Relaxed structures: Pm-3m MgAu(110) on P-4m2 CdZnTe2(100) [zincblende (110)]

2 cells of MgAu(110) on 1 of CdZnTe2(100), with [1-10] along [010]; the film is strained by −1.9% and −3.7% in the plane and +2.1% along its normal. The learned potential PET-MAD placed the film on the substrate, for up to three pairs of terminations. DFT then relaxed up to 6 Å on each side of the interface, with the rest of the substrate held and the rest of the film rigid, and the same atoms of each slab alone.

The interface (10 Au, 5 Cd, 10 Mg, 10 Te and 5 Zn atoms), relaxed in r2SCAN+rVV10:
40
Lattice="4.4305 0 0 0 6.3806 0 0 0 46.08" pbc="T T F"
Te 4.429 1.645 6.931
Zn 2.212 2.778 7.72
Cd 0.002 0.088 9.275
Te 2.215 4.718 9.444
Te 0 1.727 11.599
Zn 2.215 3.19 11.599
Cd 0 0 13.815
Te 2.215 4.653 13.815
Te 0 1.727 16.03
Zn 2.215 3.19 16.03
Cd 0 0 18.245
Te 2.215 4.653 18.245
Te 0 1.727 20.461
Zn 2.215 3.19 20.461
Te 2.206 4.699 22.619
Cd 4.421 0.04 22.718
Zn 2.198 3.184 24.755
Te 4.412 1.743 24.952
Te 2.182 4.737 26.927
Cd 4.394 0.211 27.358
Mg 2.169 3.006 29.269
Mg 2.17 6.198 29.606
Au 4.385 1.461 29.816
Au 4.385 4.546 29.996
Au 2.168 1.453 31.891
Au 2.168 4.608 31.983
Mg 4.383 6.243 32.133
Mg 4.383 2.993 32.158
Au 4.383 1.429 34.429
Mg 2.168 3.024 34.429
Au 4.383 4.619 34.429
Mg 2.168 6.214 34.429
Au 2.164 1.429 36.778
Mg 4.379 3.024 36.753
Au 2.164 4.62 36.778
Mg 4.379 6.214 36.753
Au 4.373 1.428 38.99
Au 4.373 4.618 38.99
Mg 2.158 3.025 39.234
Mg 2.158 6.215 39.234

The strained slab of Pm-3m MgAu(110) alone (10 Au and 10 Mg atoms), relaxed in r2SCAN+rVV10:
20
Lattice="4.4305 0 0 0 6.3806 0 0 0 23.04" pbc="T T F"
Mg 2.146 3.028 6.714
Mg 2.146 6.218 6.709
Au 4.36 1.433 6.973
Au 4.361 4.621 6.966
Au 2.151 1.43 9.153
Mg 4.367 3.028 9.213
Au 2.152 4.623 9.154
Mg 4.367 6.216 9.21
Au 4.37 1.431 11.526
Mg 2.155 3.026 11.526
Au 4.37 4.622 11.526
Mg 2.155 6.217 11.526
Mg 4.365 3.026 13.85
Mg 4.365 6.217 13.85
Au 2.151 1.432 13.875
Au 2.151 4.622 13.875
Au 4.359 1.431 16.086
Au 4.359 4.621 16.086
Mg 2.144 3.027 16.331
Mg 2.144 6.218 16.331

The interface (10 Au, 5 Cd, 10 Mg, 10 Te and 5 Zn atoms), relaxed in r2SCAN+rVV10:
40
Lattice="4.4305 0 0 0 6.3806 0 0 0 46.08" pbc="T T F"
Te 2.211 4.465 7.065
Cd 4.427 5.92 7.784
Te 4.428 1.747 9.43
Zn 2.213 3.23 9.37
Cd 0 0 11.634
Te 2.215 4.653 11.634
Te 0 1.727 13.849
Zn 2.215 3.19 13.849
Cd 0 0 16.064
Te 2.215 4.653 16.064
Te 0 1.727 18.279
Zn 2.215 3.19 18.279
Cd 0 0 20.495
Te 2.215 4.653 20.495
Te 4.426 1.756 22.673
Zn 2.21 3.21 22.728
Cd 4.424 6.311 24.772
Te 2.208 4.641 24.957
Te 4.415 1.757 26.959
Zn 2.198 3.397 27.376
Mg 4.407 6.254 29.187
Mg 4.407 3.072 29.518
Au 2.192 4.682 29.613
Au 2.192 1.392 29.9
Au 4.408 4.708 31.756
Au 4.407 1.476 31.892
Mg 2.192 3.119 32.007
Mg 2.192 6.227 32.036
Au 2.194 1.485 34.314
Mg 4.409 3.08 34.314
Au 2.194 4.675 34.314
Mg 4.409 6.27 34.314
Mg 2.189 3.08 36.638
Mg 2.189 6.27 36.638
Au 4.405 1.485 36.663
Au 4.405 4.676 36.663
Au 2.183 1.484 38.874
Au 2.183 4.674 38.874
Mg 4.399 3.081 39.119
Mg 4.399 6.271 39.119
